Relaxed structures from a DFT study of the bcc Mo(110) / 12.5 N atoms per nm² / bcc Mo(110) junction

They can include metastable forms and reference structures, such as a clean host or a free molecule. Learned potentials proposed many of the starting structures, and made any amorphous part.

The stack (Mo79N7), relaxed in r2SCAN under constraints:
86
Lattice="7.7178 0 0 2.5726 7.2764 0 0 0 34" pbc="T T F"
Mo 3.859 0 6.5
Mo 1.286 0.91 6.5
Mo 6.431 1.819 6.5
Mo 3.859 2.729 6.5
Mo 1.286 3.638 6.5
Mo 6.431 4.548 6.5
Mo 3.859 5.457 6.5
Mo 9.004 6.367 6.5
Mo 0 0 8.728
Mo 5.145 0.91 8.728
Mo 2.573 1.819 8.728
Mo 7.718 2.729 8.728
Mo 5.145 3.638 8.728
Mo 2.573 4.548 8.728
Mo 7.718 5.457 8.728
Mo 5.145 6.367 8.728
Mo 1.311 0.904 10.946
Mo 6.418 1.832 10.917
Mo 8.998 6.351 10.94
Mo 3.857 2.729 10.965
Mo 1.295 3.643 10.97
Mo 6.429 4.556 10.964
Mo 3.86 5.451 10.965
Mo 6.42 7.266 10.973
Mo 7.649 0.093 13.043
Mo 5.113 0.889 13.179
Mo 2.57 1.821 13.213
Mo 7.744 2.743 13.151
Mo 5.179 3.611 13.192
Mo 7.706 5.48 13.226
Mo 2.626 4.585 13.251
Mo 5.101 6.309 13.309
N 3.316 6.173 14.534
Mo 1.229 0.714 15.384
Mo 6.436 1.803 15.355
Mo 3.872 2.815 15.378
Mo 8.954 3.532 15.416
Mo 6.418 4.615 15.403
Mo 9.145 6.303 15.415
Mo 3.896 0.189 15.557
N 5.617 0.344 16.744
N 8.145 2.087 16.727
N 5.55 3.112 16.705
N 2.917 3.98 16.757
N 8.169 4.928 16.764
N 5.561 5.931 16.762
Mo 7.326 0.609 18.007
Mo 2.144 2.4 17.95
Mo 4.578 4.397 18.031
Mo 4.727 1.654 18.139
Mo 7.248 3.435 18.093
Mo 7.215 6.227 18.096
Mo 2.053 5.212 18.16
Mo 4.661 7.042 18.2
Mo 3.362 0.746 20.322
Mo 0.783 1.656 20.32
Mo 5.933 2.566 20.304
Mo 3.357 3.465 20.321
Mo 8.505 4.371 20.308
Mo 3.357 6.195 20.346
Mo 8.517 7.111 20.346
Mo 5.931 5.283 20.354
Mo 7.201 0.757 22.561
Mo 4.63 1.666 22.571
Mo 2.059 2.574 22.555
Mo 7.205 3.479 22.573
Mo 4.636 4.39 22.562
Mo 2.06 5.3 22.575
Mo 7.204 6.208 22.558
Mo 4.628 7.127 22.567
Mo 3.345 0.756 24.791
Mo 0.773 1.666 24.791
Mo 5.918 2.575 24.791
Mo 3.345 3.485 24.791
Mo 8.491 4.394 24.791
Mo 5.918 5.304 24.791
Mo 3.345 6.213 24.791
Mo 8.491 7.123 24.791
Mo 7.204 0.756 27.019
Mo 4.632 1.666 27.019
Mo 2.059 2.575 27.019
Mo 7.204 3.485 27.019
Mo 4.632 4.394 27.019
Mo 2.059 5.304 27.019
Mo 7.204 6.213 27.019
Mo 4.632 7.123 27.019

The stack (Mo80N7), relaxed in r2SCAN under constraints:
87
Lattice="7.7178 0 0 2.5726 7.2764 0 0 0 34" pbc="T T F"
Mo 3.859 0 6.5
Mo 1.286 0.91 6.5
Mo 6.431 1.819 6.5
Mo 3.859 2.729 6.5
Mo 1.286 3.638 6.5
Mo 6.431 4.548 6.5
Mo 3.859 5.457 6.5
Mo 9.004 6.367 6.5
Mo 0 0 8.728
Mo 5.145 0.91 8.728
Mo 2.573 1.819 8.728
Mo 7.718 2.729 8.728
Mo 5.145 3.638 8.728
Mo 2.573 4.548 8.728
Mo 7.718 5.457 8.728
Mo 5.145 6.367 8.728
Mo 9.003 3.645 10.949
Mo 9.012 6.374 10.939
Mo 1.298 0.911 10.953
Mo 6.431 1.825 10.963
Mo 3.857 2.726 10.952
Mo 6.432 4.549 10.953
Mo 3.864 5.457 10.954
Mo 6.433 7.274 10.951
Mo 5.136 0.879 13.178
Mo 2.58 1.815 13.178
Mo 7.756 2.709 13.175
Mo 5.13 3.635 13.226
Mo 2.581 4.552 13.176
Mo 7.721 5.437 13.175
Mo 5.138 6.362 13.195
Mo 2.577 7.266 13.179
N 5.197 3.546 15.235
Mo 1.224 0.836 15.43
Mo 6.398 1.857 15.395
Mo 1.397 3.635 15.39
Mo 9.112 6.404 15.398
Mo 6.396 7.21 15.374
Mo 6.807 4.623 15.484
Mo 4.031 5.201 15.637
Mo 3.699 2.372 15.717
N 7.299 0.577 16.766
N 2.288 5.108 16.786
N 7.4 6.066 16.766
N 4.739 6.8 16.831
N 2.008 2.279 16.869
Mo 7.963 2.164 17.986
Mo 5.585 0.286 18.055
Mo 2.894 1.001 18.221
Mo 5.231 2.73 18.176
Mo 2.98 3.766 18.246
Mo 8.426 4.906 18.17
Mo 5.655 5.557 18.202
Mo 3.12 6.586 18.199
N 6.825 3.832 18.395
Mo 1.739 0.138 20.449
Mo 6.897 1.044 20.406
Mo 4.314 1.951 20.437
Mo 1.745 2.846 20.446
Mo 6.902 3.769 20.423
Mo 4.295 4.696 20.448
Mo 9.462 5.623 20.449
Mo 6.913 6.535 20.428
Mo 5.605 0.135 22.67
Mo 3.032 1.032 22.685
Mo 8.172 1.953 22.664
Mo 5.607 2.856 22.677
Mo 3.033 3.767 22.669
Mo 8.184 4.684 22.675
Mo 5.611 5.583 22.663
Mo 3.037 6.499 22.681
Mo 1.749 0.132 24.895
Mo 6.894 1.042 24.895
Mo 4.321 1.951 24.895
Mo 1.749 2.861 24.895
Mo 6.894 3.77 24.895
Mo 4.321 4.68 24.895
Mo 9.466 5.589 24.895
Mo 6.894 6.499 24.895
Mo 5.608 0.132 27.123
Mo 3.035 1.042 27.123
Mo 8.18 1.951 27.123
Mo 5.608 2.861 27.123
Mo 3.035 3.77 27.123
Mo 8.18 4.68 27.123
Mo 5.608 5.589 27.123
Mo 3.035 6.499 27.123

The stack (Mo78N7), relaxed in r2SCAN under constraints:
85
Lattice="7.7178 0 0 2.5726 7.2764 0 0 0 34" pbc="T T F"
Mo 3.859 0 6.5
Mo 1.286 0.91 6.5
Mo 6.431 1.819 6.5
Mo 3.859 2.729 6.5
Mo 1.286 3.638 6.5
Mo 6.431 4.548 6.5
Mo 3.859 5.457 6.5
Mo 9.004 6.367 6.5
Mo 0 0 8.728
Mo 5.145 0.91 8.728
Mo 2.573 1.819 8.728
Mo 7.718 2.729 8.728
Mo 5.145 3.638 8.728
Mo 2.573 4.548 8.728
Mo 7.718 5.457 8.728
Mo 5.145 6.367 8.728
Mo 6.433 1.83 10.942
Mo 3.857 2.724 10.941
Mo 3.864 5.459 10.95
Mo 1.276 0.901 10.975
Mo 8.995 3.636 10.952
Mo 6.431 4.541 10.964
Mo 8.995 6.364 10.952
Mo 6.433 7.269 10.957
Mo 5.187 0.96 13.148
Mo 2.574 4.548 13.131
Mo 7.705 0.026 13.193
Mo 2.57 1.829 13.176
Mo 7.705 2.73 13.203
Mo 5.149 3.667 13.194
Mo 7.749 5.444 13.243
Mo 5.163 6.366 13.201
Mo 3.657 5.394 15.344
N 7.875 5.633 15.335
Mo 6.739 7.241 15.277
Mo 1.319 0.85 15.354
Mo 3.812 2.657 15.354
Mo 6.455 1.989 15.51
Mo 8.795 3.887 15.517
Mo 6.112 4.587 15.632
N 3.074 1.102 16.623
N 8.192 2.242 16.719
N 2.805 3.96 16.7
N 3.178 6.74 16.734
Mo 5.007 6.713 17.731
Mo 4.74 1.192 17.881
Mo 4.526 3.953 17.853
N 6.186 5.138 17.949
Mo 7.478 0.733 18.026
Mo 2.155 2.385 18.044
Mo 1.918 5.277 18.03
Mo 7.303 3.513 18.061
N 8.406 6.811 18.126
Mo 5.967 5.174 20.105
Mo 3.416 6.041 20.148
Mo 3.366 0.603 20.22
Mo 0.821 1.498 20.221
Mo 5.955 2.413 20.185
Mo 3.416 3.315 20.189
Mo 8.498 6.968 20.178
Mo 8.565 4.223 20.254
Mo 7.244 0.597 22.428
Mo 4.686 1.514 22.423
Mo 7.247 3.334 22.419
Mo 4.688 4.25 22.408
Mo 2.113 5.162 22.421
Mo 7.242 6.052 22.419
Mo 4.683 6.965 22.411
Mo 2.117 2.426 22.451
Mo 3.392 0.602 24.645
Mo 0.819 1.511 24.645
Mo 5.964 2.421 24.645
Mo 3.392 3.33 24.645
Mo 8.537 4.24 24.645
Mo 5.964 5.149 24.645
Mo 3.392 6.059 24.645
Mo 8.537 6.968 24.645
Mo 7.25 0.602 26.873
Mo 4.678 1.511 26.873
Mo 2.105 2.421 26.873
Mo 7.25 3.33 26.873
Mo 4.678 4.24 26.873
Mo 2.105 5.149 26.873
Mo 7.25 6.059 26.873
Mo 4.678 6.968 26.873

One of the parted halves (Mo40N3), relaxed in r2SCAN with the first 16 atoms held:
43
Lattice="7.7178 0 0 2.5726 7.2764 0 0 0 34" pbc="T T F"
Mo 3.859 0 6.5
Mo 1.286 0.91 6.5
Mo 6.431 1.819 6.5
Mo 3.859 2.729 6.5
Mo 1.286 3.638 6.5
Mo 6.431 4.548 6.5
Mo 3.859 5.457 6.5
Mo 9.004 6.367 6.5
Mo 0 0 8.728
Mo 5.145 0.91 8.728
Mo 2.573 1.819 8.728
Mo 7.718 2.729 8.728
Mo 5.145 3.638 8.728
Mo 2.573 4.548 8.728
Mo 7.718 5.457 8.728
Mo 5.145 6.367 8.728
Mo 1.287 0.908 10.947
Mo 6.428 4.56 10.944
Mo 6.424 1.816 10.954
Mo 3.867 2.722 10.953
Mo 9.003 3.639 10.965
Mo 3.859 5.455 10.957
Mo 9.001 6.372 10.959
Mo 6.439 7.275 10.953
Mo 7.683 2.717 13.114
Mo 2.572 4.535 13.133
Mo 5.164 0.919 13.198
Mo 2.582 1.812 13.212
Mo 5.138 3.661 13.223
Mo 5.17 6.391 13.173
Mo 2.58 7.248 13.239
Mo 7.729 5.454 13.25
Mo 1.233 0.959 15.305
Mo 3.74 2.887 15.317
Mo 8.844 3.506 15.346
Mo 6.504 4.469 15.309
Mo 6.373 1.771 15.384
Mo 4.117 5.613 15.489
Mo 9.184 6.127 15.503
Mo 3.965 0.055 15.566
N 2.622 4.513 16.211
N 5.675 0.282 16.462
N 4.916 7.06 16.547

One of the parted halves (Mo40N4), relaxed in r2SCAN with the first 16 atoms held:
44
Lattice="7.7178 0 0 2.5726 7.2764 0 0 0 34" pbc="T T F"
Mo 0 0 24.966
Mo 5.145 0.909 24.966
Mo 2.573 1.819 24.966
Mo 7.718 2.728 24.966
Mo 5.145 3.638 24.966
Mo 2.573 4.547 24.966
Mo 7.718 5.457 24.966
Mo 5.145 6.366 24.966
Mo 3.859 0 27.194
Mo 1.286 0.909 27.194
Mo 6.432 1.819 27.194
Mo 3.859 2.728 27.194
Mo 1.286 3.638 27.194
Mo 6.432 4.547 27.194
Mo 3.859 5.457 27.194
Mo 9.004 6.367 27.194
N 5.367 0.268 17.129
N 3.113 4.124 17.128
N 4.629 7.101 17.215
N 7.668 2.803 17.607
Mo 3.925 5.54 18.141
Mo 6.335 7.242 18.143
Mo 6.184 1.662 18.223
Mo 1.522 3.822 18.219
Mo 1.102 1.173 18.255
Mo 3.856 2.718 18.401
Mo 6.515 4.429 18.417
Mo 9.014 6.366 18.401
Mo 7.72 0.03 20.451
Mo 5.128 0.874 20.536
Mo 2.542 1.824 20.451
Mo 5.148 3.642 20.47
Mo 2.611 4.55 20.533
Mo 7.712 5.456 20.471
Mo 5.134 6.382 20.524
Mo 7.703 2.753 20.589
Mo 1.289 0.906 22.746
Mo 6.433 1.822 22.73
Mo 3.863 2.719 22.745
Mo 9.001 3.637 22.729
Mo 3.867 5.465 22.734
Mo 9.012 6.36 22.744
Mo 6.422 7.272 22.735
Mo 6.423 4.56 22.751

One of the parted halves (Mo40N2), relaxed in r2SCAN with the first 16 atoms held:
42
Lattice="7.7178 0 0 2.5726 7.2764 0 0 0 34" pbc="T T F"
Mo 3.859 0 6.5
Mo 1.286 0.91 6.5
Mo 6.431 1.819 6.5
Mo 3.859 2.729 6.5
Mo 1.286 3.638 6.5
Mo 6.431 4.548 6.5
Mo 3.859 5.457 6.5
Mo 9.004 6.367 6.5
Mo 0 0 8.728
Mo 5.145 0.91 8.728
Mo 2.573 1.819 8.728
Mo 7.718 2.729 8.728
Mo 5.145 3.638 8.728
Mo 2.573 4.548 8.728
Mo 7.718 5.457 8.728
Mo 5.145 6.367 8.728
Mo 1.284 0.909 10.94
Mo 6.433 4.549 10.938
Mo 6.432 1.819 10.95
Mo 3.863 2.722 10.962
Mo 1.286 3.637 10.961
Mo 3.861 5.457 10.962
Mo 9 6.371 10.968
Mo 6.433 7.275 10.95
Mo 7.688 2.711 13.133
Mo 5.174 6.392 13.131
Mo 5.14 0.92 13.216
Mo 2.557 1.822 13.21
Mo 5.147 3.654 13.212
Mo 2.572 4.551 13.164
Mo 7.727 5.445 13.243
Mo 2.579 7.264 13.24
Mo 1.278 0.882 15.309
Mo 3.726 2.913 15.338
Mo 6.459 4.545 15.308
Mo 3.943 0.05 15.402
Mo 6.364 1.753 15.4
Mo 8.832 3.493 15.371
Mo 4.053 5.572 15.369
Mo 9.169 6.134 15.553
N 2.589 4.526 16.276
N 5.576 0.301 16.446

One of the parted halves (Mo40N5), relaxed in r2SCAN with the first 16 atoms held:
45
Lattice="7.7178 0 0 2.5726 7.2764 0 0 0 34" pbc="T T F"
Mo 0 0 24.966
Mo 5.145 0.909 24.966
Mo 2.573 1.819 24.966
Mo 7.718 2.728 24.966
Mo 5.145 3.638 24.966
Mo 2.573 4.547 24.966
Mo 7.718 5.457 24.966
Mo 5.145 6.366 24.966
Mo 3.859 0 27.194
Mo 1.286 0.909 27.194
Mo 6.432 1.819 27.194
Mo 3.859 2.728 27.194
Mo 1.286 3.638 27.194
Mo 6.432 4.547 27.194
Mo 3.859 5.457 27.194
Mo 9.004 6.367 27.194
N 2.127 2.258 17.13
N 8.256 5.062 17.116
N 7.267 0.668 17.196
N 5.102 6.533 17.277
N 5.203 3.567 17.545
Mo 1.249 0.79 18.144
Mo 6.306 2.001 18.241
Mo 3.663 2.594 18.238
Mo 6.647 4.745 18.156
Mo 9.074 6.452 18.164
Mo 1.282 3.623 18.301
Mo 3.956 5.307 18.338
Mo 3.882 0.04 18.382
Mo 7.707 2.727 20.425
Mo 5.184 0.942 20.503
Mo 2.569 1.791 20.537
Mo 2.566 4.534 20.491
Mo 7.728 5.466 20.513
Mo 5.149 6.345 20.517
Mo 2.585 7.26 20.508
Mo 5.143 3.645 20.571
Mo 1.277 0.904 22.728
Mo 6.436 1.809 22.736
Mo 3.862 2.731 22.745
Mo 1.287 3.636 22.73
Mo 6.43 4.538 22.727
Mo 9.011 6.37 22.749
Mo 3.847 5.46 22.756
Mo 6.441 7.275 22.759

One of the parted halves (Mo40N5), relaxed in r2SCAN with the first 16 atoms held:
45
Lattice="7.7178 0 0 2.5726 7.2764 0 0 0 34" pbc="T T F"
Mo 3.859 0 6.5
Mo 1.286 0.91 6.5
Mo 6.431 1.819 6.5
Mo 3.859 2.729 6.5
Mo 1.286 3.638 6.5
Mo 6.431 4.548 6.5
Mo 3.859 5.457 6.5
Mo 9.004 6.367 6.5
Mo 0 0 8.728
Mo 5.145 0.91 8.728
Mo 2.573 1.819 8.728
Mo 7.718 2.729 8.728
Mo 5.145 3.638 8.728
Mo 2.573 4.548 8.728
Mo 7.718 5.457 8.728
Mo 5.145 6.367 8.728
Mo 3.865 0.006 10.946
Mo 3.856 2.715 10.938
Mo 1.289 3.641 10.948
Mo 6.434 4.557 10.934
Mo 1.284 0.912 10.966
Mo 6.422 1.812 10.965
Mo 3.851 5.458 10.967
Mo 8.999 6.373 10.959
Mo 2.578 4.541 13.123
Mo 5.134 0.928 13.184
Mo 2.556 1.814 13.201
Mo 7.691 2.734 13.158
Mo 5.124 3.648 13.177
Mo 7.76 5.486 13.191
Mo 5.158 6.373 13.179
Mo 2.568 7.264 13.268
Mo 6.481 4.557 15.309
Mo 1.276 0.907 15.399
Mo 3.748 2.866 15.355
Mo 3.967 0.036 15.529
Mo 6.302 1.827 15.544
Mo 8.811 3.497 15.455
Mo 4.12 5.587 15.536
Mo 9.137 6.188 15.452
N 2.524 4.625 16.148
N 5.286 3.544 16.415
N 5.628 0.265 16.497
N 7.985 2.154 16.56
N 4.958 6.997 16.576

One of the parted halves (Mo40N2), relaxed in r2SCAN with the first 16 atoms held:
42
Lattice="7.7178 0 0 2.5726 7.2764 0 0 0 34" pbc="T T F"
Mo 0 0 24.966
Mo 5.145 0.909 24.966
Mo 2.573 1.819 24.966
Mo 7.718 2.728 24.966
Mo 5.145 3.638 24.966
Mo 2.573 4.547 24.966
Mo 7.718 5.457 24.966
Mo 5.145 6.366 24.966
Mo 3.859 0 27.194
Mo 1.286 0.909 27.194
Mo 6.432 1.819 27.194
Mo 3.859 2.728 27.194
Mo 1.286 3.638 27.194
Mo 6.432 4.547 27.194
Mo 3.859 5.457 27.194
Mo 9.004 6.367 27.194
N 5.572 5.763 17.248
N 7.731 2.711 17.417
Mo 6.594 4.318 18.141
Mo 6.257 1.678 18.322
Mo 1.478 3.757 18.324
Mo 3.941 5.511 18.292
Mo 6.361 7.214 18.293
Mo 1.151 1.098 18.356
Mo 3.884 2.73 18.386
Mo 8.993 6.344 18.384
Mo 7.7 0.006 20.484
Mo 2.572 1.838 20.482
Mo 7.715 2.734 20.53
Mo 5.153 3.629 20.45
Mo 7.722 5.447 20.453
Mo 5.138 6.38 20.478
Mo 5.114 0.895 20.561
Mo 2.599 4.575 20.562
Mo 3.859 0.001 22.744
Mo 1.289 0.904 22.732
Mo 6.43 1.819 22.732
Mo 1.288 3.64 22.732
Mo 6.427 4.553 22.726
Mo 3.86 5.457 22.743
Mo 3.859 2.731 22.755
Mo 9 6.367 22.754

One of the parted halves (Mo40N3), relaxed in r2SCAN with the first 16 atoms held:
43
Lattice="7.7178 0 0 2.5726 7.2764 0 0 0 34" pbc="T T F"
Mo 3.859 0 6.5
Mo 1.286 0.91 6.5
Mo 6.431 1.819 6.5
Mo 3.859 2.729 6.5
Mo 1.286 3.638 6.5
Mo 6.431 4.548 6.5
Mo 3.859 5.457 6.5
Mo 9.004 6.367 6.5
Mo 0 0 8.728
Mo 5.145 0.91 8.728
Mo 2.573 1.819 8.728
Mo 7.718 2.729 8.728
Mo 5.145 3.638 8.728
Mo 2.573 4.548 8.728
Mo 7.718 5.457 8.728
Mo 5.145 6.367 8.728
Mo 8.993 3.646 10.946
Mo 6.433 7.275 10.946
Mo 1.286 0.91 10.964
Mo 6.428 1.824 10.959
Mo 3.863 2.733 10.956
Mo 6.429 4.542 10.953
Mo 3.862 5.447 10.953
Mo 9.007 6.367 10.958
Mo 2.595 1.849 13.114
Mo 2.582 7.272 13.134
Mo 5.169 0.895 13.24
Mo 7.717 2.719 13.249
Mo 5.131 3.623 13.197
Mo 2.554 4.562 13.222
Mo 7.686 5.442 13.174
Mo 5.147 6.358 13.212
Mo 3.831 0.067 15.306
Mo 1.465 1.02 15.346
Mo 1.337 3.546 15.312
Mo 3.749 5.625 15.317
Mo 3.924 2.769 15.385
Mo 6.598 1.574 15.503
Mo 8.774 6.179 15.486
Mo 6.344 4.472 15.564
N 2.589 7.223 16.211
N 5.559 2.935 16.461
N 7.146 5.903 16.549

One of the parted halves (Mo40N4), relaxed in r2SCAN with the first 16 atoms held:
44
Lattice="7.7178 0 0 2.5726 7.2764 0 0 0 34" pbc="T T F"
Mo 0 0 24.966
Mo 5.145 0.909 24.966
Mo 2.573 1.819 24.966
Mo 7.718 2.728 24.966
Mo 5.145 3.638 24.966
Mo 2.573 4.547 24.966
Mo 7.718 5.457 24.966
Mo 5.145 6.366 24.966
Mo 3.859 0 27.194
Mo 1.286 0.909 27.194
Mo 6.432 1.819 27.194
Mo 3.859 2.728 27.194
Mo 1.286 3.638 27.194
Mo 6.432 4.547 27.194
Mo 3.859 5.457 27.194
Mo 9.004 6.367 27.194
N 7.494 0.645 17.129
N 4.605 4.064 17.127
N 3.088 1.087 17.215
N 7.767 5.385 17.603
Mo 1.382 0.943 18.142
Mo 3.795 2.647 18.142
Mo 6.197 4.365 18.218
Mo 9.251 6.524 18.223
Mo 6.615 7.014 18.254
Mo 6.421 1.821 18.402
Mo 8.919 3.759 18.417
Mo 3.861 5.469 18.401
Mo 0.016 0.035 20.536
Mo 5.142 0.88 20.451
Mo 2.584 1.804 20.523
Mo 7.724 2.73 20.471
Mo 5.107 3.637 20.534
Mo 2.569 4.544 20.47
Mo 5.175 6.363 20.451
Mo 7.732 5.434 20.588
Mo 3.856 0.003 22.746
Mo 1.296 0.914 22.734
Mo 6.423 1.826 22.744
Mo 3.851 2.721 22.734
Mo 6.435 4.549 22.729
Mo 3.854 5.466 22.746
Mo 9.003 6.364 22.73
Mo 1.294 3.626 22.751

One of the parted halves (Mo40N2), relaxed in r2SCAN with the first 16 atoms held:
42
Lattice="7.7178 0 0 2.5726 7.2764 0 0 0 34" pbc="T T F"
Mo 3.859 0 6.5
Mo 1.286 0.91 6.5
Mo 6.431 1.819 6.5
Mo 3.859 2.729 6.5
Mo 1.286 3.638 6.5
Mo 6.431 4.548 6.5
Mo 3.859 5.457 6.5
Mo 9.004 6.367 6.5
Mo 0 0 8.728
Mo 5.145 0.91 8.728
Mo 2.573 1.819 8.728
Mo 7.718 2.729 8.728
Mo 5.145 3.638 8.728
Mo 2.573 4.548 8.728
Mo 7.718 5.457 8.728
Mo 5.145 6.367 8.728
Mo 3.861 2.731 10.938
Mo 9.002 6.367 10.939
Mo 3.86 0.001 10.95
Mo 1.291 0.904 10.962
Mo 6.431 1.818 10.961
Mo 1.289 3.639 10.962
Mo 6.428 4.553 10.968
Mo 3.861 5.456 10.95
Mo 5.116 0.894 13.133
Mo 2.602 4.574 13.131
Mo 7.703 0.005 13.21
Mo 2.575 1.837 13.212
Mo 7.718 2.733 13.164
Mo 5.156 3.628 13.243
Mo 7.725 5.446 13.241
Mo 5.141 6.379 13.216
Mo 1.156 1.096 15.339
Mo 3.888 2.729 15.308
Mo 8.996 6.343 15.311
Mo 6.261 1.677 15.371
Mo 1.481 3.756 15.369
Mo 3.944 5.509 15.402
Mo 6.364 7.212 15.4
Mo 6.597 4.317 15.554
N 7.735 2.709 16.277
N 5.575 5.762 16.448

One of the parted halves (Mo40N5), relaxed in r2SCAN with the first 16 atoms held:
45
Lattice="7.7178 0 0 2.5726 7.2764 0 0 0 34" pbc="T T F"
Mo 0 0 24.966
Mo 5.145 0.909 24.966
Mo 2.573 1.819 24.966
Mo 7.718 2.728 24.966
Mo 5.145 3.638 24.966
Mo 2.573 4.547 24.966
Mo 7.718 5.457 24.966
Mo 5.145 6.366 24.966
Mo 3.859 0 27.194
Mo 1.286 0.909 27.194
Mo 6.432 1.819 27.194
Mo 3.859 2.728 27.194
Mo 1.286 3.638 27.194
Mo 6.432 4.547 27.194
Mo 3.859 5.457 27.194
Mo 9.004 6.367 27.194
N 8.253 2.335 17.116
N 4.699 6.804 17.13
N 2.122 5.216 17.197
N 5.104 3.8 17.278
N 5.201 0.838 17.545
Mo 3.822 5.334 18.143
Mo 6.645 2.017 18.156
Mo 1.355 3.724 18.164
Mo 8.879 6.549 18.242
Mo 6.235 7.141 18.238
Mo 1.282 0.896 18.299
Mo 3.954 2.576 18.338
Mo 6.455 4.589 18.384
Mo 10.279 7.274 20.424
Mo 2.565 1.806 20.491
Mo 7.727 2.738 20.513
Mo 5.148 3.616 20.518
Mo 2.584 4.531 20.507
Mo 7.756 5.49 20.504
Mo 5.141 6.339 20.537
Mo 5.143 0.917 20.571
Mo 3.862 0.002 22.745
Mo 1.286 0.907 22.729
Mo 6.43 1.809 22.726
Mo 1.293 3.641 22.749
Mo 3.849 5.452 22.728
Mo 9.008 6.357 22.735
Mo 3.846 2.731 22.756
Mo 6.441 4.547 22.759

One of the parted halves (Mo40N5), relaxed in r2SCAN with the first 16 atoms held:
45
Lattice="7.7178 0 0 2.5726 7.2764 0 0 0 34" pbc="T T F"
Mo 3.859 0 6.5
Mo 1.286 0.91 6.5
Mo 6.431 1.819 6.5
Mo 3.859 2.729 6.5
Mo 1.286 3.638 6.5
Mo 6.431 4.548 6.5
Mo 3.859 5.457 6.5
Mo 9.004 6.367 6.5
Mo 0 0 8.728
Mo 5.145 0.91 8.728
Mo 2.573 1.819 8.728
Mo 7.718 2.729 8.728
Mo 5.145 3.638 8.728
Mo 2.573 4.548 8.728
Mo 7.718 5.457 8.728
Mo 5.145 6.367 8.728
Mo 3.861 0.013 10.938
Mo 3.852 2.722 10.946
Mo 3.856 5.448 10.935
Mo 9.001 6.363 10.948
Mo 1.295 0.917 10.965
Mo 6.434 1.816 10.966
Mo 1.291 3.632 10.959
Mo 6.439 4.546 10.967
Mo 7.712 5.463 13.123
Mo 5.161 0.914 13.201
Mo 2.583 1.8 13.184
Mo 5.132 3.632 13.179
Mo 2.53 4.519 13.191
Mo 5.166 6.356 13.177
Mo 2.599 7.27 13.158
Mo 7.722 2.74 13.269
Mo 3.807 5.446 15.31
Mo 6.441 1.82 15.401
Mo 6.542 7.137 15.356
Mo 1.415 0.901 15.544
Mo 3.749 2.691 15.53
Mo 8.87 3.816 15.453
Mo 6.169 4.417 15.538
Mo 9.196 6.507 15.455
N 7.765 5.379 16.149
N 5.004 6.458 16.414
N 2.088 2.462 16.498
N 7.449 0.574 16.561
N 5.331 3.005 16.576

One of the parted halves (Mo40N2), relaxed in r2SCAN with the first 16 atoms held:
42
Lattice="7.7178 0 0 2.5726 7.2764 0 0 0 34" pbc="T T F"
Mo 0 0 24.966
Mo 5.145 0.909 24.966
Mo 2.573 1.819 24.966
Mo 7.718 2.728 24.966
Mo 5.145 3.638 24.966
Mo 2.573 4.547 24.966
Mo 7.718 5.457 24.966
Mo 5.145 6.366 24.966
Mo 3.859 0 27.194
Mo 1.286 0.909 27.194
Mo 6.432 1.819 27.194
Mo 3.859 2.728 27.194
Mo 1.286 3.638 27.194
Mo 6.432 4.547 27.194
Mo 3.859 5.457 27.194
Mo 9.004 6.367 27.194
N 2.145 5.152 17.248
N 5.132 0.928 17.417
Mo 8.842 6.595 18.142
Mo 6.607 1.96 18.323
Mo 1.358 3.7 18.294
Mo 3.778 5.405 18.292
Mo 6.241 7.158 18.325
Mo 1.262 0.908 18.386
Mo 3.994 2.54 18.356
Mo 6.443 4.57 18.384
Mo 7.71 0.01 20.45
Mo 5.148 0.904 20.53
Mo 2.573 1.801 20.482
Mo 5.163 3.633 20.484
Mo 2.58 4.535 20.477
Mo 7.713 5.468 20.453
Mo 7.75 2.744 20.561
Mo 5.119 6.34 20.562
Mo 6.432 1.819 22.732
Mo 3.856 2.734 22.732
Mo 1.287 3.637 22.744
Mo 3.858 5.457 22.743
Mo 9.009 6.361 22.726
Mo 6.43 7.275 22.732
Mo 1.286 0.907 22.755
Mo 6.435 4.547 22.754
